Relaxed structures: amorphous SiO2/HfO2 with an oxide layer of 75% Cs and 25% Sc

Each slab has the added oxide between SiO2 below and HfO2 above. Learned potentials melted, quenched and relaxed it. DFT then relaxed only its middle, for up to 12 steps.

A slab (Cs6Hf24O102Sc2Si24), relaxed in r2SCAN:
158
Lattice="10.5 0 0 0 10.5 0 0 0 30" pbc="T T F"
O 0.076 7.246 5.082
O 2.615 6.814 5.258
O 7.717 6.801 5.612
O 5.443 2.107 5.749
O 3.907 4.44 5.663
O 1.752 9.341 5.724
O 6.523 4.466 5.8
Si 1.427 7.761 5.834
O 3.986 0.092 5.909
O 5.176 6.732 5.901
Si 9.23 7.217 6.011
Si 3.738 6.014 6.091
O 6.92 10.473 6.094
Si 5.208 3.607 6.226
O 9.103 8.836 6.197
Si 5.449 0.635 6.428
Si 6.545 5.991 6.367
Si 2.524 10.424 6.656
O 1.488 1.186 6.882
Si 8.323 10.082 6.865
O 9.348 0.839 7.067
O 10.342 3.313 7.096
O 9.539 5.99 7.056
O 1.266 7.563 7.451
Si 0.108 1.765 7.576
O 3.376 6.123 7.676
O 5.057 3.62 7.842
Si 10.142 4.735 7.876
O 5.37 0.556 8.048
O 6.45 5.825 8.018
O 2.964 9.984 8.175
O 7.96 9.428 8.291
Si 2.001 6.512 8.447
O 1.083 5.178 8.487
Si 5.653 4.68 8.905
Si 4.172 0.146 9.053
O 0.532 1.747 9.156
O 3.308 1.525 9.335
O 9.311 4.279 9.25
Si 7.676 8.761 9.702
O 2.239 7.357 9.834
O 6.075 8.593 9.814
O 6.375 3.625 9.888
O 4.761 5.607 9.907
Si 1.854 1.21 10.009
O 8.15 7.267 10.111
O 1.482 10.124 10.215
O 10.379 8.209 10.367
O 4.213 10.027 10.519
Si 1.451 8.558 10.686
Si 9.474 4.206 10.89
O 8.229 9.801 10.858
Si 5.184 8.912 11.113
Si 9.371 7.203 11.198
O 6.915 1.412 11.306
Si 6.724 3.016 11.335
O 9.917 5.705 11.312
O 2.098 1.899 11.436
Si 4.568 6.062 11.433
O 0.052 3.287 11.624
O 4.326 7.651 11.595
O 8.104 3.787 11.665
Si 7.337 0.048 12.067
O 3.513 5.052 12.182
O 1.481 8.606 12.282
O 6.026 9.583 12.309
O 5.551 3.163 12.448
Sc 10.018 9.696 12.412
Si 0.976 2.287 12.537
O 5.764 5.702 12.523
O 9.184 7.844 12.641
O 0.245 0.928 12.96
Si 4.804 4.451 13.094
O 8.313 0.062 13.293
O 1.565 3.009 13.842
Cs 0.864 5.999 13.984
O 4.402 4.248 14.6
Cs 3.622 8.779 14.552
Sc 2.933 3.007 15.306
Cs 9.582 2.081 15.69
O 3.689 1.39 15.966
O 9.814 4.934 16.284
O 2.175 3.773 16.947
O 1.747 6.821 17.112
O 5.107 9.34 17.107
O 2.277 9.436 17.066
Cs 8.983 8.249 17.163
Cs 5.553 4.766 17.275
Hf 3.675 0.187 17.555
Hf 0.649 5.241 17.565
Hf 2.156 8.129 18.581
O 1.707 0.994 18.651
O 6.875 6.726 18.806
Hf 5.566 8.361 18.808
Hf 2.522 2.933 18.852
O 3.999 7.028 18.906
O 4.231 1.689 19.045
O 10.358 6.409 19.029
O 7.132 9.721 19.021
O 0.786 3.955 19.134
O 3.819 9.592 19.424
O 3.682 4.414 19.477
O 0.436 9.023 19.498
Hf 0.501 0.425 20.285
O 9.861 2.111 20.262
Cs 7.033 2.683 20.381
O 2.109 7.411 20.557
Hf 3.634 5.963 20.677
Hf 3.762 0.682 20.776
O 2.062 2.348 20.827
Hf 7.277 6.417 20.754
Hf 0.099 7.112 20.812
O 8.693 7.879 20.935
O 6.038 8.031 20.867
Hf 7.436 9.576 20.913
Hf 0.405 3.555 21.043
O 9.242 5.197 21.282
O 5.603 5.35 21.3
O 5.624 0.166 21.356
O 1.881 5.085 21.411
O 2.066 10.325 21.399
O 9.183 10.413 21.351
O 0.329 1.333 23.005
O 3.82 1.332 23.005
O 7.326 1.328 23.003
O 0.332 6.58 22.986
O 3.815 6.58 22.988
O 7.326 6.574 22.984
O 7.327 4.046 23.189
O 0.327 4.05 23.198
O 3.827 4.051 23.198
O 0.33 9.304 23.188
O 3.826 9.305 23.188
O 7.327 9.3 23.182
Hf 2.077 5.168 23.477
Hf 5.578 5.162 23.472
Hf 9.077 5.161 23.472
Hf 2.077 10.424 23.486
Hf 5.578 10.418 23.48
Hf 9.079 10.418 23.481
Hf 0.327 2.581 24.593
Hf 3.827 2.581 24.592
Hf 7.327 2.579 24.588
Hf 0.329 7.828 24.573
Hf 3.825 7.829 24.573
Hf 7.328 7.827 24.568
O 5.575 6.534 24.939
O 9.079 6.531 24.94
O 2.076 1.285 24.968
O 5.577 1.283 24.958
O 9.077 1.281 24.96
O 2.077 3.73 25.011
O 5.58 3.727 25.011
O 9.074 3.726 25.01
O 2.076 6.535 24.951
O 2.078 8.978 25.005
O 5.579 8.974 25
O 9.076 8.971 24.998

A slab (Cs6Hf24O102Sc2Si24), relaxed in r2SCAN:
158
Lattice="10.5 0 0 0 10.5 0 0 0 30" pbc="T T F"
O 3.287 2.171 5.223
O 3.533 9.895 5.167
O 1.272 0.677 5.256
O 3.229 7.18 5.516
O 9.991 2.781 5.61
O 2.45 4.68 5.734
Si 2.821 0.724 5.77
O 5.011 3.895 5.911
O 9.232 0.253 5.959
Si 0.002 1.269 6.017
O 7.404 2.807 6.066
Si 3.462 3.5 6.13
Si 3.416 8.642 6.198
Si 2.376 6.126 6.428
Si 8.826 3.444 6.538
O 8.62 5.064 6.637
O 0.836 6.633 6.59
Si 6.089 3.212 6.914
O 1.993 8.897 6.994
O 4.726 8.61 7.131
O 7.237 9.408 7.085
O 6.768 6.92 7.33
Si 8.752 9.887 7.259
O 3.221 0.674 7.376
O 9.786 8.64 7.431
Si 0.744 7.982 7.52
O 0.48 1.343 7.577
O 5.498 1.942 7.736
O 3.233 3.182 7.729
Si 6.188 8.374 7.748
Si 7.53 5.58 7.753
O 3.021 6.167 7.943
O 6.457 4.384 7.965
O 9.069 2.975 8.08
Si 3.953 1.817 8.278
O 8.807 0.345 8.578
Si 9.789 1.639 8.637
O 8.322 5.856 9.117
O 1.115 7.513 9.065
O 6.088 8.673 9.33
Si 2.553 6.771 9.419
O 3.842 1.442 9.784
O 3.598 7.938 9.843
O 10.234 1.865 10.168
Si 4.949 8.541 10.481
Si 8.417 5.205 10.579
O 7.68 3.772 10.698
O 2.486 5.751 10.7
O 6.336 1.51 10.811
Si 4.799 1.049 11.019
O 9.979 5.085 10.981
Cs 9.488 8.83 11.126
O 4.673 9.961 11.209
O 5.11 4.896 11.585
O 7.797 6.287 11.586
O 5.582 7.592 11.589
Si 7.237 2.571 11.687
Si 10.174 1.744 11.847
O 4.164 1.999 12.146
O 8.533 1.799 12.216
O 0.334 0.462 12.418
Si 4.694 3.515 12.439
Si 2.635 5.509 12.356
O 0.216 3.149 12.536
Si 10.335 4.71 12.532
Si 5.258 6.294 12.47
O 6.247 3.116 12.891
O 1.133 5.611 12.944
O 3.251 4.097 12.954
O 3.7 6.595 12.957
Si 7.981 6.377 13.24
O 9.042 5.074 13.473
O 6.368 6.098 13.636
O 8.579 7.724 13.715
Cs 2.67 9.773 14.395
Cs 7.919 10.445 14.829
O 4.898 0.327 15.383
Cs 10.191 3.158 16.2
Cs 5.065 3.485 16.241
Cs 10.441 7.117 16.16
O 1.785 5.057 16.726
O 6.789 8.796 17.049
O 6.82 5.716 17.232
Hf 5.326 10.318 17.155
O 6.83 1.249 17.291
Sc 5.504 7.187 17.422
O 3.988 8.7 17.366
O 4.032 6.258 18.543
O 3.995 0.6 18.598
O 0.982 3.23 18.644
Hf 2.203 5.123 18.567
O 1.354 0.023 18.691
O 8.999 6.992 18.729
O 1.368 7.108 18.699
O 9.021 10.463 18.689
O 3.533 3.428 18.786
O 6.318 3.497 18.823
O 8.781 3.491 18.77
Sc 2.422 8.775 18.923
Hf 7.88 8.766 18.895
Hf 7.473 1.771 19.106
Hf 7.5 5.207 19.066
Hf 2.259 1.783 19.204
O 6.351 7.389 19.303
O 6.448 10.126 19.395
O 0.819 5.18 20.239
Hf 4.894 3.532 20.305
Hf 10.163 3.473 20.296
Hf 10.357 6.978 20.277
Hf 10.292 10.46 20.312
Hf 4.857 0.161 20.4
Hf 4.747 6.744 20.379
O 0.886 8.76 20.532
O 6.04 1.805 20.592
O 6.082 5.216 20.568
O 3.835 8.73 20.555
O 0.849 1.711 20.658
O 3.51 1.744 20.839
O 8.819 1.692 20.755
O 3.522 5.177 20.841
O 8.839 5.233 20.77
O 8.787 8.75 20.76
O 4.713 3.473 22.449
O 4.714 6.974 22.445
O 4.712 10.476 22.449
O 9.965 3.467 22.465
O 9.965 6.97 22.466
O 9.963 10.466 22.463
O 2.188 3.473 22.647
O 2.185 6.973 22.643
O 2.185 10.47 22.644
O 7.439 3.476 22.654
O 7.441 6.978 22.654
O 7.437 10.479 22.655
Hf 3.304 1.722 22.93
Hf 8.556 1.726 22.95
Hf 3.304 5.225 22.93
Hf 3.303 8.722 22.927
Hf 8.555 8.728 22.948
Hf 8.556 5.225 22.95
Hf 0.725 3.469 24.044
Hf 5.965 3.477 24.037
Hf 0.723 6.97 24.044
Hf 5.965 6.977 24.034
Hf 0.723 10.468 24.043
Hf 5.964 10.478 24.037
O 4.674 1.729 24.405
O 9.933 1.719 24.418
O 4.673 5.23 24.404
O 9.928 5.218 24.423
O 4.673 8.727 24.401
O 9.928 8.726 24.422
O 1.875 1.719 24.462
O 7.116 1.729 24.472
O 1.871 5.224 24.462
O 7.113 5.227 24.467
O 1.872 8.717 24.462
O 7.113 8.729 24.468

A slab (Cs6Hf24O102Sc2Si24), relaxed in r2SCAN:
158
Lattice="10.5 0 0 0 10.5 0 0 0 30" pbc="T T F"
O 6.418 1.572 5.231
O 4.098 6.416 5.232
O 6.151 4.342 5.257
O 1.29 6.825 5.276
O 8.534 3.008 5.404
O 9.166 7.465 5.376
O 7.341 9.453 5.538
O 0.769 2.7 5.803
Si 6.956 3.012 5.8
O 6.619 6.899 5.808
O 4.811 10.078 5.796
O 10.021 4.987 5.866
Si 5.498 5.743 5.864
Si 6.309 0.128 5.99
Si 10.364 6.546 6.006
Si 2.75 7.057 5.971
Si 7.791 7.989 6.091
Si 9.867 3.431 6.211
O 2.774 8.665 6.202
O 2.642 0.963 6.261
Si 3.431 10.082 6.625
Si 2.055 2.389 6.759
O 3.116 3.634 6.78
O 6.863 2.955 7.434
O 5.06 5.32 7.371
O 2.64 6.227 7.365
O 6.517 0.387 7.575
O 10.346 6.828 7.617
Si 3.524 4.917 7.724
O 8.091 8.083 7.699
O 9.66 3.035 7.786
O 3.594 10.123 8.231
O 1.585 2.335 8.317
Si 6.589 1.735 8.461
Si 9.029 7.041 8.538
O 8.13 5.674 8.711
Si 0.181 2.749 9.008
O 5.159 1.928 9.207
O 3.464 4.567 9.279
O 7.662 1.538 9.656
Si 3.319 9.626 9.746
O 9.745 7.779 9.814
O 1.734 9.201 9.832
O 0.114 4.092 9.915
O 10.371 1.525 10.044
Si 7.252 5.622 10.163
O 4.407 8.506 10.196
O 6.73 7.117 10.348
O 6.808 9.624 10.343
O 5.886 4.725 10.436
Si 0.675 8.157 10.51
O 3.557 0.434 10.716
Si 4.656 1.618 10.724
Si 4.247 4.491 10.688
O 1.556 6.868 10.804
Si 7.245 0.543 10.893
Si 5.892 8.385 10.968
O 8.476 5.204 11.207
O 4.076 2.991 11.313
Si 9.927 4.435 11.355
O 5.966 1.224 11.642
Si 9.891 1.541 11.58
O 3.406 5.368 11.748
O 8.597 0.535 11.824
O 0.144 8.788 11.931
O 9.513 3.013 12.064
Si 1.937 6.066 12.185
O 0.577 5.073 12.272
O 5.842 8.385 12.523
O 0.447 0.805 12.583
Si 10.365 9.867 13.041
O 2.11 6.813 13.535
Cs 3.747 9.09 14.215
Cs 7.905 7.22 14.369
O 9.826 9.6 14.443
Cs 4.128 4.667 14.736
Cs 7.328 1.097 15.393
O 4.023 7.182 16.252
O 2.426 3.072 16.583
O 6.706 5.696 16.56
O 6.806 8.697 16.729
Cs 1.189 5.742 16.894
Cs 1.258 9.526 17.125
O 5.363 2.848 17.258
O 8.521 3.237 17.392
Hf 5.458 7.066 17.444
O 9.023 0.445 17.739
Hf 6.75 4.149 17.778
Hf 3.515 2.406 17.928
O 3.796 0.419 18.008
Hf 7.906 9.36 18.256
O 9.41 8.081 18.475
Hf 9.678 2.109 18.604
O 5.097 5.324 18.589
O 1.021 1.333 18.953
O 3.943 7.961 19.042
O 6.516 0.385 19.111
O 6.305 8.192 19.102
O 10.374 4.122 19.421
Hf 4.697 9.82 19.358
O 1.293 7.608 19.614
O 3.144 3.379 19.697
O 7.167 4.327 19.763
O 8.662 2.172 20.33
Sc 4.891 4.564 20.404
Hf 9.981 7.905 20.381
O 8.284 9.307 20.506
O 8.386 6.509 20.607
O 3.108 9.855 20.61
Hf 1.567 4.283 20.68
Hf 8.873 4.53 20.724
Hf 2.88 7.705 20.673
Sc 1.522 0.655 20.768
O 3.022 5.712 20.827
Hf 7.145 0.942 20.907
Hf 6.874 7.791 20.929
O 5.826 2.392 21.212
O 0.39 9.566 21.249
O 0.198 5.846 21.273
O 5.63 6.235 21.289
O 5.761 9.607 21.276
O 0.854 2.557 21.366
O 4.085 0.799 22.871
O 9.335 0.799 22.874
O 4.085 4.302 22.871
O 9.335 4.3 22.873
O 4.085 7.799 22.87
O 9.335 7.798 22.873
O 1.362 0.797 23.073
O 6.614 0.799 23.069
O 1.363 4.296 23.071
O 6.614 4.298 23.068
O 1.363 7.797 23.07
O 6.613 7.799 23.067
Hf 0.25 2.546 23.359
Hf 5.502 2.549 23.354
Hf 0.25 6.046 23.358
Hf 5.501 6.048 23.353
Hf 0.252 9.545 23.358
Hf 5.502 9.55 23.355
Hf 2.838 0.796 24.458
Hf 8.087 0.797 24.458
Hf 2.838 4.295 24.458
Hf 8.088 4.298 24.458
Hf 2.839 7.795 24.457
Hf 8.086 7.798 24.457
O 4.133 2.548 24.826
O 9.383 2.549 24.832
O 4.135 6.049 24.829
O 9.384 6.049 24.833
O 4.135 9.548 24.827
O 9.384 9.547 24.831
O 1.693 2.546 24.886
O 6.942 2.55 24.882
O 1.694 6.046 24.883
O 6.943 6.049 24.88
O 1.693 9.545 24.883
O 6.942 9.549 24.88

A slab (Cs6Hf24O102Sc2Si24), relaxed in r2SCAN:
158
Lattice="10.5 0 0 0 10.5 0 0 0 30" pbc="T T F"
O 2.559 4.74 5.218
O 4.433 6.752 5.232
O 5.259 4.156 5.288
O 10.474 4.151 5.555
Si 4.066 5.213 5.666
O 2.59 8.597 5.665
O 5.133 9.379 5.728
O 5.955 1.586 5.773
O 10.284 9.016 5.943
O 7.864 3.404 5.966
Si 4.122 8.143 6.071
Si 6.244 3.152 6.152
Si 1.242 4.993 6.17
O 0.971 6.608 6.201
O 7.634 10.082 6.229
Si 6.064 0.06 6.386
Si 1.165 8.214 6.372
Si 9.262 3.897 6.63
Si 8.955 9.348 6.868
O 3.843 5.244 7.265
O 9.126 5.378 7.272
O 8.441 7.936 7.442
O 5.896 3.523 7.698
O 1.379 4.453 7.721
O 4.256 7.725 7.669
O 9.848 2.943 7.844
O 5.434 0.229 7.886
O 1.408 8.662 7.905
O 6.817 6.023 8.046
Si 8.358 6.497 8.122
O 9.446 10.3 8.082
Si 3.867 6.323 8.459
Si 0.545 3.571 8.819
Si 6.134 4.733 8.759
O 2.41 6.575 9.139
Si 5.636 0.999 9.265
O 7.249 1.25 9.307
Si 1.938 8.127 9.348
Si 8.463 0.114 9.365
O 1.689 2.582 9.397
O 4.847 5.506 9.452
O 4.498 2.077 9.575
O 8.91 6.513 9.643
O 7.588 9.235 9.636
O 6.95 4.085 9.98
O 0.015 4.47 10.047
O 3.284 8.618 10.148
Si 2.962 2.117 10.334
O 0.711 8.461 10.33
O 2.67 0.502 10.396
O 5.3 10.21 10.405
O 9.289 0.454 10.709
Si 9.619 5.599 10.786
Si 6.573 9.126 10.889
Si 3.662 9.916 11.011
O 6.058 7.693 11.262
Si 7.134 4.213 11.602
O 3.092 2.724 11.757
O 8.617 4.844 11.774
O 10.463 6.543 11.802
Si 0.443 8.114 11.898
O 7.238 9.919 12.11
O 6.058 5.224 12.236
Si 8.795 10.371 12.17
O 7.085 2.755 12.282
O 9.732 9.082 12.441
O 3.875 9.984 12.575
Si 6 6.818 12.732
O 1.662 8.248 12.878
Cs 2.414 4.962 13.107
O 4.495 7.004 13.247
O 8.835 1.019 13.281
Cs 1.176 1.035 13.573
Si 7.668 2.153 13.733
O 7.138 7.165 13.755
Sc 3.314 8.289 14.141
Sc 4.557 0.734 14.212
O 6.423 1.356 14.39
O 8.325 3.261 14.632
Cs 9.688 6.967 14.92
O 4.308 9.641 15.172
O 3.405 1.987 15.279
Cs 5.833 4.599 15.399
O 2.658 6.914 15.427
O 0.339 9.666 15.695
Cs 7.012 9.477 16.432
O 2.408 4.329 16.767
Cs 9.901 3.233 16.907
Hf 3.026 2.471 17.124
Hf 2.857 6.24 17.207
Hf 0.554 9.653 17.52
O 4.822 2.739 17.841
O 2.089 0.688 17.874
O 4.726 6.123 17.868
O 2.069 8.138 17.94
O 9.618 8.143 18.091
O 9.63 0.593 18.19
O 6.066 0.708 19.193
O 2.181 2.847 19.172
O 2.084 5.926 19.159
O 6.005 8.111 19.303
O 6.762 4.398 19.45
Hf 5.548 2.659 19.625
O 9.98 4.387 19.653
Hf 5.524 6.163 19.661
Hf 2.191 0.835 19.918
Hf 9.173 7.927 19.925
Hf 2.19 8.002 19.904
O 0.832 9.668 19.897
Hf 9.183 0.76 20.04
O 3.537 9.652 20.056
O 4.283 4.384 20.2
Hf 2.346 4.416 20.303
O 8.123 9.573 20.306
Hf 5.558 9.72 20.258
O 7.751 6.54 20.538
O 7.765 2.241 20.584
Hf 8.456 4.398 20.626
O 0.419 1.654 20.707
O 4.007 1.716 20.688
O 3.94 7.059 20.694
O 0.417 7.209 20.707
O 2.244 0.374 22.274
O 5.743 0.375 22.274
O 9.246 0.374 22.275
O 2.243 5.625 22.273
O 5.744 5.625 22.273
O 9.245 5.625 22.272
O 2.244 2.9 22.466
O 5.744 2.9 22.469
O 9.242 2.901 22.466
O 2.243 8.152 22.465
O 5.744 8.152 22.468
O 9.243 8.151 22.466
Hf 0.492 1.785 22.756
Hf 3.993 1.785 22.757
Hf 7.493 1.786 22.758
Hf 0.493 7.035 22.755
Hf 3.993 7.036 22.755
Hf 7.493 7.036 22.756
Hf 2.244 4.371 23.856
Hf 5.744 4.372 23.856
Hf 9.244 4.372 23.856
Hf 2.244 9.621 23.857
Hf 5.745 9.622 23.858
Hf 9.245 9.621 23.858
O 0.494 0.416 24.232
O 3.994 0.415 24.232
O 7.494 0.414 24.231
O 0.493 5.666 24.229
O 3.993 5.666 24.229
O 7.495 5.665 24.229
O 0.493 3.224 24.279
O 3.994 3.224 24.282
O 7.493 3.224 24.284
O 0.494 8.473 24.281
O 3.993 8.474 24.281
O 7.494 8.473 24.283

A slab (Cs6Hf24O102Sc2Si24), relaxed in r2SCAN:
158
Lattice="10.5 0 0 0 10.5 0 0 0 30" pbc="T T F"
O 8.712 0.802 5.246
O 3.571 0.845 5.413
O 0.924 1.578 5.361
O 3.072 6.178 5.402
O 9.361 3.34 5.488
O 2.744 3.464 5.502
O 6.132 10.405 5.644
O 8.337 8.736 5.687
Si 9.87 1.815 5.825
O 0.664 5.128 5.809
Si 2.43 1.911 5.93
O 8.807 6.131 5.897
O 4.128 8.732 5.872
Si 2.249 4.91 6.05
Si 7.721 10.218 5.989
Si 9.651 4.77 6.231
Si 4.583 10.281 6.171
Si 3.612 7.319 6.458
Si 8.448 7.494 6.728
O 4.711 6.505 7.336
O 9.931 1.533 7.429
O 7.008 7.413 7.421
O 2.352 7.602 7.468
O 2.51 1.845 7.557
O 7.852 10.403 7.602
O 2.392 4.998 7.675
O 4.439 0.126 7.774
O 9.295 4.494 7.804
O 9.434 7.773 8.005
O 7.606 2.42 8.098
O 6.715 4.896 8.186
Si 6.062 6.389 8.196
Si 8.604 1.15 8.283
Si 2.115 6.365 8.506
Si 3.667 1.329 8.575
Si 7.96 3.932 8.556
O 4.771 2.489 8.951
O 0.617 6.24 9.111
Si 9.987 7.339 9.423
O 9.032 0.479 9.745
O 5.754 7.029 9.66
O 0.125 8.771 9.845
O 3.167 0.71 9.943
O 2.913 6.726 9.861
O 8.596 3.784 10.013
O 8.846 6.713 10.412
Si 5.061 3.175 10.476
O 5.059 4.809 10.608
Si 10.088 10.085 10.655
O 0.852 0.523 10.935
O 6.524 2.724 10.954
Si 5.354 6.326 11.075
Si 2.392 0.18 11.244
Si 2.665 7.508 11.269
O 2.813 9.109 11.265
Cs 6.448 10.114 11.299
Si 8.031 3.202 11.447
O 3.989 2.692 11.55
Si 8.249 6.242 11.879
O 4.098 6.973 11.944
O 6.662 6.706 12
O 1.214 7.226 11.968
O 9.704 9.317 12.058
O 8.748 2.043 12.188
O 8.102 4.677 12.213
O 2.729 0.834 12.665
Cs 0.713 3.714 12.691
Si 10.487 8.054 12.892
Si 3.99 1.909 13.039
O 9.228 6.956 12.96
O 5.272 1.054 13.366
O 3.461 3.022 14.079
O 0.667 8.47 14.238
O 9.241 3.91 14.821
Cs 3.558 8.148 14.85
Cs 7.597 1.557 15.024
Cs 7.417 6.006 15.745
Cs 1.352 0.479 15.898
O 1.258 4.003 15.895
Sc 3.238 3.648 15.968
Si 10.105 3.805 16.135
O 3.524 5.591 16.547
O 3.715 2.048 16.908
O 9.812 2.377 16.901
O 9.952 5.229 17.008
Sc 1.572 5.763 17.264
O 5.41 0.028 18.543
O 2.374 4.39 18.479
O 0.218 7.179 18.541
O 5.355 7.252 18.534
O 0.147 0.097 18.577
O 8.173 0.091 18.624
O 7.96 3.827 18.638
O 2.793 7.236 18.561
O 8.167 7.245 18.65
O 5.066 3.698 18.652
O 2.893 10.495 18.652
Hf 4.227 1.716 18.778
Hf 9.478 1.895 18.906
Hf 4.174 5.514 18.881
O 10.437 3.696 19.004
Hf 9.395 5.435 19.053
Hf 4.233 8.909 19.094
Hf 9.458 8.923 19.064
Hf 1.532 0.175 20.145
Hf 6.836 0.19 20.141
Hf 6.68 3.685 20.131
Hf 1.49 3.728 20.225
Hf 1.546 7.202 20.216
Hf 6.79 7.183 20.16
O 5.696 1.873 20.278
O 5.656 5.491 20.334
O 0.431 1.843 20.404
O 2.932 2.045 20.396
O 0.397 5.546 20.502
O 0.408 8.924 20.472
O 5.681 8.932 20.491
O 8.188 1.937 20.576
O 2.996 5.506 20.629
O 8.222 8.948 20.644
O 8.142 5.507 20.665
O 2.958 8.891 20.665
O 1.804 0.216 22.304
O 7.056 0.21 22.302
O 1.805 3.703 22.295
O 7.059 3.721 22.294
O 1.81 7.192 22.301
O 7.062 7.221 22.293
O 4.329 0.213 22.498
O 9.583 0.212 22.509
O 4.334 3.712 22.482
O 9.582 3.714 22.496
O 4.335 7.208 22.484
O 9.589 7.215 22.493
Hf 3.213 1.964 22.785
Hf 8.47 1.964 22.787
Hf 3.214 5.459 22.779
Hf 8.469 5.467 22.78
Hf 3.221 8.958 22.782
Hf 8.469 8.962 22.792
Hf 0.554 0.21 23.892
Hf 5.801 0.214 23.883
Hf 0.553 3.71 23.883
Hf 5.798 3.716 23.875
Hf 0.553 7.206 23.886
Hf 5.803 7.212 23.875
O 7.089 1.97 24.249
O 7.09 5.471 24.245
O 1.845 8.954 24.249
O 1.844 1.963 24.261
O 4.651 1.969 24.308
O 9.903 1.965 24.317
O 1.843 5.45 24.255
O 4.648 5.463 24.304
O 9.9 5.465 24.313
O 4.654 8.96 24.306
O 7.093 8.963 24.258
O 9.905 8.956 24.322

A slab (Cs6Hf24O102Sc2Si24), relaxed in r2SCAN:
158
Lattice="10.5 0 0 0 10.5 0 0 0 30" pbc="T T F"
O 4.519 5.859 5.188
O 6.736 7.377 5.327
O 4.384 8.617 5.29
O 4.951 3.143 5.523
O 5.227 0.574 5.725
O 8.844 5.83 5.665
Si 5.155 7.275 5.711
O 8.979 3.137 5.864
O 2.621 10.382 5.977
O 0.638 4.596 6.122
Si 4.517 4.554 6.179
Si 4.161 9.939 6.196
Si 8.043 7.101 6.262
O 9.036 8.365 6.324
O 8.569 0.456 6.371
O 1.422 2.11 6.432
Si 9.541 4.578 6.381
Si 5.426 1.963 6.54
Si 8.461 1.982 6.886
O 3.075 4.313 6.873
Si 1.598 0.597 7.013
Si 1.624 3.633 6.986
O 6.899 2.22 7.105
Si 9.264 9.726 7.16
O 0.322 10.137 7.205
O 5.689 4.797 7.286
O 5.017 7.252 7.338
O 7.51 6.721 7.76
O 4.37 9.854 7.836
O 4.508 1.939 7.894
O 9.303 4.631 8.015
Si 6.006 6.187 8.058
O 9.339 2.092 8.268
O 2.257 0.732 8.491
O 1.1 3.578 8.539
O 8.564 9.489 8.628
Si 3.866 0.668 8.677
Si 10.008 3.449 8.9
O 5.407 6.156 9.563
O 0.259 7.99 9.729
Si 9.341 8.807 9.939
O 4.045 0.922 10.264
O 0.575 5.499 10.337
O 2.869 7.286 10.274
Cs 6.903 2.088 10.432
O 9.843 3.166 10.465
O 8.118 7.919 10.528
Si 1.266 6.993 10.577
Si 4.468 6.921 10.687
O 9.789 9.978 10.941
O 5.411 8.239 11.084
O 1.711 1.998 11.354
Si 3.36 1.73 11.619
O 4.192 3.202 11.559
Si 6.994 8.377 11.63
Si 0.237 2.557 11.735
Si 0.041 5.394 11.927
O 4.22 5.88 11.893
O 6.471 4.657 12.04
O 7.501 9.896 12.094
O 8.973 5.558 12.231
O 0.902 6.819 12.217
O 9.651 1.511 12.393
Si 4.851 4.446 12.425
Si 9.209 10.367 12.421
O 0.482 3.96 12.584
O 7.052 7.249 12.776
O 3.626 0.919 12.924
Si 7.478 5.656 12.921
O 9.629 9.684 13.739
O 4.687 4.25 13.982
Cs 6.136 0.85 14.448
O 7.376 5.336 14.449
Cs 3.157 8.653 14.427
Hf 5.634 4.992 15.702
O 3.947 6.23 15.848
Cs 9.202 7.762 15.778
Cs 2.273 2.362 15.855
O 6.574 3.229 15.985
O 6.662 6.517 16.692
O 4.579 0.975 17.021
O 5.038 8.665 17.119
O 1.601 4.75 17.432
Sc 5.842 2.402 17.538
O 4.638 4.277 17.484
Hf 3.128 5.955 17.626
Cs 8.813 4.515 17.716
Si 5.912 7.465 17.747
Hf 4.867 10.207 18.473
O 6.744 0.654 18.608
O 2.508 7.643 18.704
O 5.041 6.534 18.783
O 6.875 8.219 18.843
O 10.41 2.592 18.96
O 2.893 10.364 19.016
O 10.137 10.492 19.046
O 9.993 7.993 19.127
O 3.208 2.709 19.233
O 6.448 3.228 19.256
Hf 1.374 3.832 19.338
Hf 1.212 9.288 19.509
Sc 8.428 9.504 19.455
O 2.972 5.247 19.657
Hf 4.73 4.168 19.768
O 0.367 5.289 20.139
O 8.033 5.83 20.192
O 4.945 0.479 20.423
Hf 10.058 1.519 20.629
Hf 6.74 1.693 20.644
Hf 3.076 1.311 20.705
Hf 9.752 6.741 20.665
Hf 3.276 6.995 20.661
Hf 6.516 6.98 20.676
O 8.291 0.373 20.822
O 1.3 0.239 20.962
O 4.784 8.236 21.039
O 5.007 5.63 21.112
O 1.433 7.988 21.101
O 1.386 2.807 21.156
O 4.827 2.836 21.237
O 8.411 2.82 21.168
O 8.206 8.22 21.157
O 3.097 1.715 22.805
O 6.589 1.712 22.806
O 10.084 1.712 22.807
O 3.093 6.971 22.78
O 6.586 6.966 22.784
O 10.085 6.967 22.781
O 3.093 4.241 22.99
O 6.589 4.239 23.001
O 10.089 4.238 22.996
O 3.095 9.498 22.978
O 6.598 9.496 22.981
O 10.093 9.496 22.979
Hf 1.341 3.126 23.288
Hf 4.84 3.123 23.292
Hf 8.338 3.125 23.294
Hf 1.344 8.381 23.259
Hf 4.845 8.379 23.26
Hf 8.344 8.378 23.263
Hf 3.096 0.457 24.383
Hf 6.596 0.457 24.385
Hf 10.094 0.456 24.384
Hf 3.092 5.719 24.369
Hf 6.589 5.719 24.376
Hf 10.09 5.719 24.371
O 1.34 7.011 24.73
O 4.838 7.011 24.738
O 8.338 7.011 24.739
O 1.343 1.752 24.758
O 4.842 1.751 24.767
O 8.338 1.753 24.768
O 1.343 4.571 24.805
O 4.837 4.569 24.813
O 8.341 4.571 24.811
O 1.345 9.809 24.797
O 4.847 9.807 24.797
O 8.347 9.808 24.802
